Relaxed structures: I41/amd Mo2N(101) on R-3m Ba2NF(10-14)

5 cells of Mo2N(101) on 3 of Ba2NF(10-14), with [10-1] along [3-2-1-1]; the film is strained by +4.0% and −3.8% in the plane and +0.3% along its normal. The learned potential PET-MAD placed the film on the substrate, for up to three pairs of terminations. DFT then relaxed up to 6 Å on each side of the interface, with the rest of the substrate held and the rest of the film rigid, and the same atoms of each slab alone.

The interface (48 Ba, 24 F, 80 Mo and 64 N atoms), relaxed in r2SCAN+rVV10:
216
Lattice="3.9768 8.0153 0 -7.9535 8.0153 0 0 0 50.4" pbc="T T F"
Ba 0.005 0.511 7.014
Ba -3.972 8.527 7.014
Ba 0.005 8.527 7.014
Ba -3.983 4.147 7.24
Ba -0.006 4.147 7.24
F -5.952 6.34 7.202
F -1.975 6.34 7.202
F 2.002 6.34 7.202
Ba -3.983 12.162 7.24
N -1.984 2.205 7.362
N -5.961 10.22 7.362
N -1.984 10.22 7.362
F 0.005 0.23 9.809
F -3.972 8.245 9.809
F 0.005 8.245 9.809
Ba -1.993 2.364 9.904
N -3.977 4.272 9.924
N 0 4.272 9.924
Ba -5.97 10.379 9.904
Ba -1.993 10.38 9.904
N -3.977 12.288 9.924
Ba -5.967 6.12 10.028
Ba -1.99 6.12 10.028
Ba 1.987 6.12 10.028
Ba -3.977 4.276 12.727
Ba 0 4.276 12.727
Ba -3.977 12.292 12.727
F -1.988 2.158 12.807
N -5.965 6.165 12.807
N -1.988 6.165 12.807
N 1.988 6.165 12.807
F -5.965 10.173 12.807
F -1.988 10.173 12.807
Ba 0 0.039 12.888
Ba -3.977 8.054 12.888
Ba 0 8.054 12.888
Ba -5.965 6.249 15.55
Ba -1.988 6.249 15.55
Ba 1.988 6.249 15.55
N 0 0.123 15.63
F -3.977 4.131 15.63
F 0 4.131 15.63
N -3.977 8.138 15.63
N 0 8.138 15.63
F -3.977 12.146 15.63
Ba -1.988 2.012 15.711
Ba -5.965 10.027 15.711
Ba -1.988 10.027 15.711
Ba 0 0.207 18.373
Ba -3.977 8.222 18.373
Ba 0 8.222 18.373
N -1.988 2.096 18.453
Ba 0 3.985 18.533
F -5.965 6.104 18.453
F -1.988 6.104 18.453
F 1.988 6.104 18.453
N -5.965 10.111 18.453
N -1.988 10.111 18.453
Ba -3.977 12 18.533
Ba 0 12 18.533
Ba -1.988 2.18 21.195
Ba -5.965 10.195 21.195
Ba -1.988 10.195 21.195
F 0 0.061 21.276
N -3.977 4.069 21.276
N 0 4.069 21.276
F -3.977 8.077 21.276
F 0 8.077 21.276
N -3.977 12.084 21.276
Ba -1.988 5.958 21.356
Ba 1.988 5.958 21.356
Ba -1.988 13.973 21.356
Ba -3.92 4.179 23.927
Ba -4.097 12.083 23.947
N 2.011 6.032 24.037
Ba -0.058 4.17 24.063
N -5.871 6.154 24.082
N -2.005 6.235 24.066
F -1.893 1.963 24.204
Ba -3.968 7.943 24.16
F -6.083 10.015 24.168
F -1.889 10.074 24.153
Ba 0.08 7.863 24.342
Ba -4.007 15.776 24.379
F -3.6 3.977 26.479
F -4.008 11.698 26.495
F 0.118 3.747 26.714
Ba -2.027 13.4 26.811
Ba -1.643 10.03 26.965
Ba -6.25 9.574 27.086
Ba -2.163 6.258 27.221
Ba 1.924 5.747 27.25
N -0.006 7.903 27.278
N -3.681 15.238 27.427
Ba -2 2.119 27.493
N -3.885 8.647 27.633
Mo 0.111 7.954 29.176
N -1.665 4.289 29.267
N -5.543 5.931 29.297
Mo -3.769 9.45 29.279
Mo -3.595 14.883 29.265
N 2.178 7.716 29.377
N -1.634 9.128 29.388
N -5.545 10.728 29.352
Mo 0.286 3.401 29.533
Mo -3.729 4.766 29.534
Mo -0.771 5.865 30.34
Mo -0.728 1.105 30.43
Mo -4.813 7.381 30.388
Mo -0.742 10.671 30.394
Mo -4.714 12.317 30.373
Mo 1.918 6.415 30.951
Mo -6.165 9.577 31.015
Mo -2.183 12.845 31.042
Mo -2.181 8.078 31.092
Mo -2.102 3.277 31.161
Mo 0.659 3.995 31.992
Mo -3.339 5.595 32.038
N -5.315 6.444 32.145
N 2.598 8.026 32.13
N -1.344 9.654 32.141
N -5.327 11.192 32.079
Mo -3.343 15.232 32.105
N -1.292 4.901 32.159
Mo 0.63 8.825 32.16
Mo -3.358 10.447 32.158
N 1.526 5.62 33.017
Mo -0.399 1.619 33.136
N -2.417 2.439 33.112
N -2.441 7.197 33.066
N -6.387 8.846 33.067
Mo -0.422 11.255 33.125
N -2.423 12.08 33.059
Mo -4.42 12.85 33.079
Mo -0.394 6.493 33.176
Mo -4.379 8.081 33.172
Mo -1.567 4.057 34.083
Mo -5.552 5.664 34.093
Mo 2.354 7.241 34.068
Mo -1.622 8.837 34.058
Mo -5.551 10.468 34.077
Mo 0.98 4.616 34.854
Mo -2.997 6.219 34.854
Mo -6.973 7.822 34.854
Mo 0.98 9.425 34.854
Mo -2.997 11.029 34.854
N -2.187 3.043 35.845
N 1.79 6.249 35.845
N -2.187 7.852 35.845
N -6.164 9.455 35.845
N -2.187 12.662 35.845
Mo -0.188 2.264 35.851
Mo -0.188 7.074 35.851
Mo -4.165 8.677 35.851
Mo -0.188 11.883 35.851
Mo -4.165 13.486 35.851
N 0.749 3.828 36.832
Mo -1.253 4.6 36.831
N -3.228 5.431 36.832
Mo -5.23 6.203 36.831
Mo 2.724 7.806 36.831
N 0.749 8.637 36.832
Mo -1.253 9.409 36.831
N -3.228 10.24 36.832
Mo -5.23 11.012 36.831
N -3.228 15.05 36.832
Mo 1.562 5.46 37.826
Mo -2.415 7.063 37.826
Mo -6.392 8.666 37.826
Mo 1.562 10.269 37.826
Mo -2.415 11.872 37.826
Mo 0.119 2.833 38.602
Mo -3.858 4.437 38.602
Mo 0.119 7.643 38.602
Mo -3.858 9.246 38.602
Mo -3.858 14.055 38.602
Mo -1.022 5.269 39.522
Mo -4.999 6.872 39.522
Mo 2.955 8.475 39.522
Mo -1.022 10.078 39.522
Mo -4.999 11.681 39.522
N 0.969 4.466 39.596
N -3.008 6.069 39.596
N -6.984 7.672 39.596
N 0.969 9.275 39.596
N -3.008 10.878 39.596
N -0.052 1.991 40.554
N -0.052 6.801 40.554
N -4.028 8.404 40.554
N -0.052 11.61 40.554
N -4.028 13.213 40.554
Mo -2.061 2.82 40.682
Mo 1.916 6.026 40.682
Mo -2.061 7.63 40.682
Mo -6.037 9.233 40.682
Mo -2.061 12.439 40.682
Mo 0.718 3.671 41.601
Mo -3.259 5.274 41.601
Mo 0.718 8.48 41.601
Mo -3.259 10.083 41.601
Mo -3.259 14.892 41.601
Mo -0.633 1.032 42.323
Mo -0.633 5.841 42.323
Mo -4.61 7.444 42.323
Mo -0.633 10.65 42.323
Mo -4.61 12.253 42.323
Mo -1.746 3.565 43.134
Mo 2.23 6.771 43.134
Mo -1.746 8.374 43.134
Mo -5.723 9.978 43.134
Mo -1.746 13.184 43.134
N 0.199 2.534 43.33
N -3.778 4.137 43.33
N 0.199 7.343 43.33
N -3.778 8.946 43.33
N -3.778 13.755 43.33

The strained slab of I41/amd Mo2N(101) alone (80 Mo and 40 N atoms), relaxed in r2SCAN+rVV10:
120
Lattice="3.9768 8.0153 0 -7.9535 8.0153 0 0 0 28" pbc="T T F"
N -1.597 4.307 7.014
N -5.574 5.91 7.014
N 2.38 7.513 7.014
N -1.597 9.117 7.014
N -5.574 10.719 7.014
Mo 0.312 3.327 7.189
Mo -3.666 4.929 7.189
Mo 0.311 8.136 7.189
Mo -3.665 9.739 7.189
Mo -3.666 14.546 7.19
Mo -0.795 1.034 8.05
Mo -0.795 5.844 8.05
Mo -4.772 7.447 8.05
Mo -0.795 10.654 8.05
Mo -4.772 12.257 8.05
Mo -2.12 3.215 8.703
Mo 1.855 6.421 8.703
Mo -2.122 8.024 8.703
Mo -6.098 9.628 8.703
Mo -2.121 12.835 8.704
Mo 0.619 3.991 9.62
Mo -3.357 5.594 9.62
Mo 0.619 8.801 9.62
Mo -3.358 10.404 9.62
Mo -3.358 15.214 9.621
N -1.346 4.832 9.779
N -5.322 6.436 9.78
N 2.63 8.038 9.779
N -1.346 9.641 9.779
N -5.323 11.244 9.779
N 1.518 5.584 10.726
N -2.459 7.187 10.726
N -6.435 8.79 10.727
N 1.518 10.393 10.727
N -2.459 11.995 10.727
Mo -0.426 1.638 10.809
Mo -0.426 6.448 10.809
Mo -4.403 8.052 10.809
Mo -0.426 11.257 10.809
Mo -4.403 12.861 10.809
Mo -1.613 4.011 11.732
Mo 2.364 7.217 11.732
Mo -1.613 8.82 11.732
Mo -5.589 10.423 11.732
Mo -1.613 13.629 11.732
Mo 0.962 4.593 12.516
Mo -3.015 6.196 12.516
Mo -6.992 7.799 12.516
Mo 0.962 9.402 12.516
Mo -3.015 11.005 12.516
Mo -0.206 2.241 13.513
N -2.205 3.02 13.507
N 1.772 6.226 13.507
Mo -0.206 7.05 13.513
N -2.205 7.829 13.507
Mo -4.183 8.653 13.513
N -6.182 9.432 13.507
Mo -0.206 11.86 13.513
N -2.205 12.638 13.507
Mo -4.183 13.463 13.513
N 0.731 3.805 14.494
Mo -1.271 4.577 14.493
N -3.246 5.408 14.494
Mo -5.248 6.18 14.493
Mo 2.706 7.783 14.493
N 0.731 8.614 14.494
Mo -1.271 9.386 14.493
N -3.246 10.217 14.494
Mo -5.248 10.989 14.493
N -3.246 15.027 14.494
Mo 1.543 5.437 15.488
Mo -2.433 7.04 15.488
Mo -6.41 8.643 15.488
Mo 1.543 10.246 15.488
Mo -2.433 11.849 15.488
Mo 0.1 2.81 16.264
Mo -3.876 4.413 16.264
Mo 0.1 7.619 16.264
Mo -3.876 9.223 16.264
Mo -3.876 14.032 16.264
Mo -1.04 5.245 17.184
Mo -5.017 6.848 17.184
Mo 2.937 8.452 17.184
Mo -1.04 10.055 17.184
Mo -5.017 11.658 17.184
N 0.951 4.443 17.258
N -3.026 6.046 17.258
N -7.003 7.649 17.258
N 0.951 9.252 17.258
N -3.026 10.855 17.258
N -0.07 1.968 18.216
N -0.07 6.777 18.216
N -4.047 8.381 18.216
N -0.07 11.587 18.216
N -4.047 13.19 18.216
Mo -2.079 2.797 18.345
Mo 1.898 6.003 18.345
Mo -2.079 7.606 18.345
Mo -6.056 9.209 18.345
Mo -2.079 12.415 18.345
Mo 0.7 3.647 19.263
Mo -3.277 5.25 19.263
Mo 0.7 8.456 19.263
Mo -3.277 10.059 19.263
Mo -3.277 14.869 19.263
Mo -0.651 1.008 19.985
Mo -0.651 5.817 19.985
Mo -4.628 7.42 19.985
Mo -0.651 10.627 19.985
Mo -4.628 12.23 19.985
Mo -1.765 3.542 20.796
Mo 2.212 6.748 20.796
Mo -1.765 8.351 20.796
Mo -5.741 9.954 20.796
Mo -1.765 13.16 20.796
N 0.181 2.51 20.992
N -3.796 4.113 20.992
N 0.181 7.319 20.992
N -3.796 8.923 20.992
N -3.796 13.732 20.992

The interface (48 Ba, 24 F, 80 Mo and 64 N atoms), relaxed in r2SCAN+rVV10:
216
Lattice="3.9768 8.0153 0 -7.9535 8.0153 0 0 0 50.4" pbc="T T F"
Ba 0.005 0.511 7.12
Ba -3.972 8.527 7.12
Ba 0.005 8.527 7.12
Ba -3.983 4.147 7.346
Ba -0.006 4.147 7.346
F -5.952 6.34 7.308
F -1.975 6.34 7.308
F 2.002 6.34 7.308
Ba -3.983 12.162 7.346
N -1.984 2.205 7.468
N -5.961 10.22 7.468
N -1.984 10.22 7.468
F 0.005 0.23 9.915
F -3.972 8.245 9.915
F 0.005 8.245 9.915
Ba -1.993 2.364 10.01
N -3.977 4.272 10.031
N 0 4.272 10.031
Ba -5.97 10.379 10.01
Ba -1.993 10.38 10.01
N -3.977 12.288 10.031
Ba -5.967 6.12 10.134
Ba -1.99 6.12 10.134
Ba 1.987 6.12 10.134
Ba -3.977 4.276 12.833
Ba 0 4.276 12.833
Ba -3.977 12.292 12.833
F -1.988 2.158 12.914
N -5.965 6.165 12.914
N -1.988 6.165 12.914
N 1.988 6.165 12.914
F -5.965 10.173 12.914
F -1.988 10.173 12.914
Ba 0 0.039 12.994
Ba -3.977 8.054 12.994
Ba 0 8.054 12.994
N 0 0.123 15.737
F -3.977 4.131 15.737
F 0 4.131 15.737
Ba -5.965 6.249 15.656
Ba -1.988 6.249 15.656
Ba 1.988 6.249 15.656
N -3.977 8.138 15.737
N 0 8.138 15.737
F -3.977 12.146 15.737
Ba -1.988 2.012 15.817
Ba -5.965 10.027 15.817
Ba -1.988 10.027 15.817
Ba 0 0.207 18.479
Ba -3.977 8.222 18.479
Ba 0 8.222 18.479
N -1.988 2.096 18.559
Ba 0 3.985 18.64
F -5.965 6.104 18.559
F -1.988 6.104 18.559
F 1.988 6.104 18.559
N -5.965 10.111 18.559
N -1.988 10.111 18.559
Ba -3.977 12 18.64
Ba 0 12 18.64
Ba -1.988 2.18 21.302
Ba -5.965 10.195 21.302
Ba -1.988 10.195 21.302
F 0 0.061 21.382
N -3.977 4.069 21.382
N 0 4.069 21.382
F -3.977 8.077 21.382
F 0 8.077 21.382
N -3.977 12.084 21.382
Ba -1.988 5.958 21.462
Ba 1.988 5.958 21.462
Ba -1.988 13.973 21.462
Ba -4.071 12.082 24.031
Ba -3.901 4.182 24.086
N 1.965 6.003 24.115
N -1.986 6.136 24.129
F -1.895 10.008 24.124
Ba -0.038 4.142 24.155
N -5.822 6.114 24.202
F -6.037 9.992 24.227
F -1.912 1.944 24.308
Ba -3.95 7.939 24.257
Ba 0.072 7.828 24.383
Ba -4.012 15.784 24.456
F -4.125 11.791 26.581
Ba -1.588 10.157 26.95
Ba -2.132 13.483 26.907
F 0.121 3.566 27.016
F -3.683 4.233 27.099
Ba -6.067 9.636 27.148
Ba -2.231 6.465 27.209
Ba 1.828 5.681 27.293
N -3.822 15.453 27.269
N 0.084 7.976 27.396
Ba 1.962 9.989 27.363
N -3.626 8.75 27.457
Mo -3.718 14.992 29.083
Mo 0.043 7.97 29.281
Mo -3.711 9.119 29.275
Mo 0.202 3.343 29.432
Mo -3.822 4.645 29.426
N -4.407 13.24 29.554
Mo -1.236 5.206 30.187
Mo -5.17 6.785 30.164
Mo -1.282 9.991 30.191
Mo -5.246 11.583 30.232
Mo 2.731 8.564 30.37
Mo -2.621 12.469 30.858
N -0.273 2.219 31.044
Mo -2.458 2.776 31.001
Mo 1.719 5.958 30.95
Mo -2.413 7.505 30.956
Mo -6.447 9.054 30.988
N -0.494 11.746 31.049
N -0.259 6.872 31.068
N -4.336 8.483 31.158
N -1.546 4.373 32.043
N -5.581 5.939 31.989
N -1.591 9.155 32.026
N -5.556 10.701 32.03
Mo 0.544 3.742 32.145
Mo -3.506 5.25 32.134
N 2.397 7.579 32.127
Mo 0.487 8.494 32.144
Mo -3.481 10.136 32.123
Mo -3.57 14.76 32.12
Mo -0.682 1.223 33.013
Mo -0.681 6.017 32.988
Mo -4.713 7.602 32.977
Mo -0.727 10.803 32.992
Mo -4.729 12.397 32.963
Mo -2.164 3.354 33.799
Mo 1.816 6.525 33.783
Mo -2.179 8.151 33.795
Mo -6.118 9.76 33.812
Mo -2.163 12.956 33.771
Mo 0.722 4.212 34.79
N -1.277 4.99 34.784
Mo -3.254 5.815 34.79
N -5.254 6.593 34.784
Mo -7.231 7.418 34.79
N 2.7 8.196 34.784
Mo 0.722 9.021 34.79
N -1.277 9.799 34.784
Mo -3.254 10.624 34.79
N -5.254 11.402 34.784
Mo -0.343 1.738 35.77
N -2.318 2.569 35.771
N 1.659 5.775 35.771
Mo -0.343 6.547 35.77
N -2.318 7.378 35.771
Mo -4.319 8.15 35.77
N -6.295 8.981 35.771
Mo -0.343 11.356 35.77
N -2.318 12.188 35.771
Mo -4.319 12.96 35.77
Mo -1.505 4.201 36.765
Mo -5.482 5.804 36.765
Mo 2.472 7.407 36.765
Mo -1.505 9.01 36.765
Mo -5.482 10.613 36.765
Mo 0.998 4.766 37.553
Mo -2.979 6.369 37.553
Mo -6.955 7.972 37.553
Mo 0.998 9.575 37.553
Mo -2.979 11.178 37.553
Mo -0.17 2.414 38.55
N -2.15 3.211 38.551
N 1.827 6.417 38.551
Mo -0.17 7.223 38.55
N -2.15 8.02 38.551
Mo -4.146 8.826 38.55
N -6.127 9.623 38.551
Mo -0.17 12.032 38.55
N -2.15 12.829 38.551
Mo -4.146 13.635 38.55
N 0.828 3.953 39.478
Mo -1.18 4.792 39.548
N -3.149 5.556 39.478
Mo -5.157 6.395 39.548
Mo 2.796 7.998 39.548
N 0.828 8.762 39.478
Mo -1.18 9.601 39.548
N -3.149 10.365 39.478
Mo -5.157 11.204 39.548
N -3.149 15.175 39.478
Mo 1.595 5.594 40.506
Mo -2.381 7.197 40.506
Mo -6.358 8.8 40.506
Mo 1.595 10.403 40.506
Mo -2.381 12.006 40.506
Mo 0.233 3 41.362
Mo -3.744 4.603 41.362
Mo 0.233 7.809 41.362
Mo -3.744 9.412 41.362
Mo -3.744 14.221 41.362
Mo -0.928 5.426 42.206
Mo -4.905 7.029 42.206
Mo 3.049 8.632 42.206
Mo -0.928 10.235 42.206
Mo -4.905 11.838 42.206
N 1.054 4.559 42.346
N -2.923 6.162 42.346
N -6.9 7.765 42.346
N 1.054 9.368 42.346
N -2.923 10.971 42.346
Mo -2.138 2.998 43.033
Mo 1.839 6.204 43.033
Mo -2.138 7.807 43.033
Mo -6.115 9.41 43.033
Mo -2.138 12.616 43.033
N -0.176 2.201 43.248
N -0.176 7.01 43.248
N -4.153 8.613 43.248
N -0.176 11.819 43.248
N -4.153 13.422 43.248

The strained slab of I41/amd Mo2N(101) alone (80 Mo and 40 N atoms), relaxed in r2SCAN+rVV10:
120
Lattice="3.9768 8.0153 0 -7.9535 8.0153 0 0 0 28" pbc="T T F"
N -3.522 12.153 6.974
Mo -3.539 5.333 7.061
Mo -3.239 10.206 7.069
Mo 0.452 3.779 7.156
Mo 0.341 7.974 7.256
Mo -3.651 14.182 7.319
N -0.323 2.211 8.014
Mo -1.306 5.402 8.034
N -4.218 8.778 7.977
Mo -5.221 7.019 8.131
Mo 2.657 8.437 8.092
Mo -1.019 10.031 8.133
Mo -5.188 11.88 8.134
N -0.169 11.887 8.18
Mo -2.345 2.792 8.715
Mo -2.572 7.635 8.728
Mo -6.5 9.279 8.726
Mo -2.261 12.351 8.738
Mo 1.571 5.931 8.819
N -0.298 6.984 8.866
Mo -3.635 14.687 9.686
Mo 0.337 3.489 9.794
N -1.564 4.385 9.82
Mo -3.572 5.183 9.791
N -5.564 5.963 9.817
N -1.524 9.101 9.827
Mo -3.576 9.944 9.783
N -5.523 10.742 9.79
N 2.423 7.55 9.861
Mo 0.53 8.566 9.911
Mo -0.728 1.179 10.787
Mo -0.677 6.015 10.767
Mo -4.702 7.589 10.779
Mo -0.79 10.798 10.803
Mo -4.701 12.416 10.783
Mo -2.154 3.316 11.506
Mo -2.172 8.142 11.547
Mo -6.078 9.736 11.526
Mo -2.175 12.957 11.542
Mo 1.845 6.507 11.585
N -1.28 4.973 12.546
N -5.257 6.577 12.546
N 2.697 8.18 12.546
N -1.28 9.783 12.546
N -5.257 11.386 12.546
Mo 0.719 4.195 12.552
Mo -3.258 5.798 12.552
Mo -7.234 7.401 12.552
Mo 0.719 9.004 12.552
Mo -3.258 10.607 12.552
Mo -0.346 1.722 13.531
N -2.321 2.553 13.533
N 1.656 5.759 13.533
Mo -0.346 6.531 13.531
N -2.321 7.362 13.533
Mo -4.323 8.134 13.531
N -6.298 8.965 13.533
Mo -0.346 11.34 13.531
N -2.321 12.171 13.533
Mo -4.323 12.943 13.531
Mo -1.508 4.184 14.527
Mo -5.485 5.787 14.527
Mo 2.468 7.39 14.527
Mo -1.508 8.993 14.527
Mo -5.485 10.597 14.527
Mo 0.995 4.749 15.315
Mo -2.982 6.352 15.315
Mo -6.959 7.955 15.315
Mo 0.995 9.558 15.315
Mo -2.982 11.161 15.315
Mo -0.173 2.397 16.312
N -2.153 3.194 16.313
N 1.824 6.4 16.313
Mo -0.173 7.206 16.312
N -2.153 8.003 16.313
Mo -4.15 8.809 16.312
N -6.13 9.606 16.313
Mo -0.173 12.015 16.312
N -2.153 12.812 16.313
Mo -4.15 13.618 16.312
N 0.824 3.936 17.24
N -3.152 5.54 17.24
N 0.824 8.746 17.24
N -3.152 10.349 17.24
N -3.152 15.158 17.24
Mo -1.184 4.775 17.31
Mo -5.16 6.378 17.31
Mo 2.793 7.981 17.31
Mo -1.184 9.584 17.31
Mo -5.16 11.188 17.31
Mo 1.592 5.577 18.267
Mo -2.385 7.181 18.267
Mo -6.361 8.784 18.267
Mo 1.592 10.387 18.267
Mo -2.385 11.99 18.267
Mo 0.23 2.983 19.124
Mo -3.747 4.586 19.124
Mo 0.23 7.792 19.124
Mo -3.747 9.395 19.124
Mo -3.747 14.204 19.124
Mo -0.931 5.409 19.968
Mo -4.908 7.012 19.968
Mo 3.045 8.615 19.968
Mo -0.931 10.218 19.968
Mo -4.908 11.821 19.968
N 1.05 4.542 20.108
N -2.926 6.145 20.108
N -6.903 7.748 20.108
N 1.05 9.351 20.108
N -2.926 10.955 20.108
Mo -2.141 2.981 20.795
Mo 1.835 6.187 20.795
Mo -2.141 7.79 20.795
Mo -6.118 9.393 20.795
Mo -2.141 12.6 20.795
N -0.179 2.184 21.01
N -0.179 6.993 21.01
N -4.156 8.597 21.01
N -0.179 11.803 21.01
N -4.156 13.406 21.01

The interface (48 Ba, 24 F, 80 Mo and 64 N atoms), relaxed in r2SCAN+rVV10:
216
Lattice="3.9768 8.0153 0 -7.9535 8.0153 0 0 0 50.4" pbc="T T F"
Ba 0.005 0.511 7.092
Ba -3.972 8.527 7.092
Ba 0.005 8.527 7.092
Ba -3.983 4.147 7.318
Ba -0.006 4.147 7.318
F -5.952 6.34 7.28
F -1.975 6.34 7.28
F 2.002 6.34 7.28
Ba -3.983 12.162 7.318
N -1.984 2.205 7.44
N -5.961 10.22 7.44
N -1.984 10.22 7.44
F 0.005 0.23 9.887
F -3.972 8.245 9.887
F 0.005 8.245 9.887
Ba -1.993 2.364 9.982
N -3.977 4.272 10.003
N 0 4.272 10.003
Ba -5.97 10.379 9.982
Ba -1.993 10.38 9.982
N -3.977 12.288 10.003
Ba -5.967 6.12 10.106
Ba -1.99 6.12 10.106
Ba 1.987 6.12 10.106
Ba -3.977 4.276 12.806
Ba 0 4.276 12.806
Ba -3.977 12.292 12.806
F -1.988 2.158 12.886
N -5.965 6.165 12.886
N -1.988 6.165 12.886
N 1.988 6.165 12.886
F -5.965 10.173 12.886
F -1.988 10.173 12.886
Ba 0 0.039 12.966
Ba -3.977 8.054 12.966
Ba 0 8.054 12.966
Ba -5.965 6.249 15.628
Ba -1.988 6.249 15.628
Ba 1.988 6.249 15.628
N 0 0.123 15.709
F -3.977 4.131 15.709
F 0 4.131 15.709
N -3.977 8.138 15.709
N 0 8.138 15.709
F -3.977 12.146 15.709
Ba -1.988 2.012 15.789
Ba -5.965 10.027 15.789
Ba -1.988 10.027 15.789
Ba 0 0.207 18.451
N -1.988 2.096 18.531
F -5.965 6.104 18.531
F -1.988 6.104 18.531
F 1.988 6.104 18.531
Ba -3.977 8.222 18.451
Ba 0 8.222 18.451
N -5.965 10.111 18.531
N -1.988 10.111 18.531
Ba 0 3.985 18.612
Ba -3.977 12 18.612
Ba 0 12 18.612
Ba -1.988 2.18 21.274
Ba -5.965 10.195 21.274
Ba -1.988 10.195 21.274
F 0 0.061 21.354
N -3.977 4.069 21.354
N 0 4.069 21.354
Ba -1.988 5.958 21.434
Ba 1.988 5.958 21.434
F -3.977 8.077 21.354
F 0 8.077 21.354
N -3.977 12.084 21.354
Ba -1.988 13.973 21.434
Ba 0.031 4.221 23.983
N -5.967 6.019 24.117
N -1.884 6.255 24.097
N 1.952 6.277 24.122
Ba -0.159 12.092 24.083
Ba -4.07 12.201 24.146
F -1.842 2.063 24.247
Ba 0.028 8.024 24.181
F -2.124 10.071 24.337
Ba -4.026 7.745 24.436
F -5.881 9.985 24.415
Ba -3.913 15.883 24.45
F -3.475 3.919 26.534
F 0.422 3.971 26.514
Ba -1.641 5.72 26.834
F -3.914 11.755 26.752
Ba -1.73 2.101 27.076
Ba -2.457 9.478 27.216
Ba 1.795 6.374 27.444
N -7.856 7.923 27.414
Ba -2.145 13.73 27.396
N -3.693 7.06 27.5
Ba -6.038 10.18 27.518
N -0.034 8.687 27.655
Mo -3.646 6.677 29.319
Mo -7.84 8.074 29.29
Mo 0.105 9.475 29.341
N 2.212 8.908 29.447
N -1.731 10.567 29.436
N -5.725 12.143 29.434
N -1.715 5.674 29.477
N -5.669 7.373 29.496
Mo 0.16 4.793 29.709
Mo -3.787 11.336 29.725
N -2.99 3.188 30.259
N -6.934 9.623 30.312
N 1.109 6.504 30.426
N -2.832 13.029 30.394
Mo -0.898 2.5 30.486
Mo -0.868 7.265 30.514
N -2.863 8.123 30.485
Mo -4.799 8.938 30.517
Mo -0.846 12.183 30.484
Mo -4.815 13.755 30.469
Mo -2.173 4.774 31.322
Mo -5.968 6.575 31.335
Mo 1.892 8.13 31.33
Mo -6.092 11.207 31.343
Mo -2.031 9.744 31.356
Mo 0.531 5.492 32.201
Mo -3.441 7.095 32.218
Mo -7.378 8.766 32.207
Mo 0.583 10.358 32.194
Mo -3.402 11.94 32.202
Mo -0.656 3.064 33.12
Mo -4.621 4.701 33.083
Mo -0.642 7.891 33.147
Mo -4.624 9.465 33.134
Mo -4.619 14.327 33.149
N -2.592 3.958 33.246
N 1.361 7.128 33.187
N -2.607 8.743 33.194
N -6.568 10.38 33.239
N -2.591 13.578 33.204
Mo 2.298 8.743 34.118
Mo -1.683 10.36 34.142
N -3.729 11.085 34.148
N 0.257 4.661 34.157
Mo -1.661 5.583 34.179
N -3.708 6.256 34.179
Mo -5.651 7.156 34.179
N -7.686 7.883 34.181
N 0.258 9.486 34.166
Mo -5.638 12.003 34.178
Mo -2.835 3.109 35.126
Mo 1.142 6.315 35.126
Mo -2.835 7.918 35.126
Mo -6.812 9.521 35.126
Mo -2.835 12.727 35.126
Mo -0.332 3.674 35.914
Mo -4.309 5.277 35.914
Mo -0.332 8.483 35.914
Mo -4.309 10.086 35.914
Mo -4.309 14.895 35.914
N 0.478 5.307 36.905
Mo -1.5 6.131 36.911
N -3.499 6.91 36.905
Mo -5.476 7.734 36.911
N -7.476 8.513 36.905
Mo 2.477 9.337 36.911
N 0.478 10.116 36.905
Mo -1.5 10.94 36.911
N -3.499 11.719 36.905
Mo -5.476 12.543 36.911
N -0.563 2.886 37.892
Mo -2.565 3.658 37.891
Mo 1.412 6.864 37.891
N -0.563 7.695 37.892
Mo -2.565 8.467 37.891
N -4.54 9.298 37.892
Mo -6.541 10.07 37.891
N -0.563 12.504 37.892
Mo -2.565 13.276 37.891
N -4.54 14.107 37.892
Mo 0.305 4.541 38.896
Mo -3.672 6.144 38.896
Mo -7.649 7.747 38.896
Mo 0.305 9.35 38.896
Mo -3.672 10.953 38.896
Mo -1.112 1.891 39.64
Mo -1.112 6.7 39.64
Mo -5.089 8.303 39.64
Mo -1.112 11.509 39.64
Mo -5.089 13.112 39.64
N -0.293 3.521 40.629
Mo -2.288 4.282 40.6
N -4.27 5.124 40.629
Mo 1.689 7.488 40.6
N -0.293 8.33 40.629
Mo -2.288 9.091 40.6
N -4.27 9.933 40.629
Mo -6.264 10.694 40.6
Mo -2.288 13.9 40.6
N -4.27 14.742 40.629
Mo 0.655 5.113 41.65
Mo -3.321 6.716 41.65
Mo -7.298 8.319 41.65
Mo 0.655 9.922 41.65
Mo -3.321 11.525 41.65
N -1.509 5.567 42.082
N -5.486 7.17 42.082
N 2.468 8.773 42.082
N -1.509 10.376 42.082
N -5.486 11.979 42.082
Mo -0.689 2.554 42.312
Mo -0.689 7.364 42.312
Mo -4.666 8.967 42.312
Mo -0.689 12.173 42.312
Mo -4.666 13.776 42.312
Mo -2.29 4.248 43.289
Mo 1.687 7.454 43.289
Mo -2.289 9.057 43.289
Mo -6.266 10.66 43.289
Mo -2.289 13.866 43.289
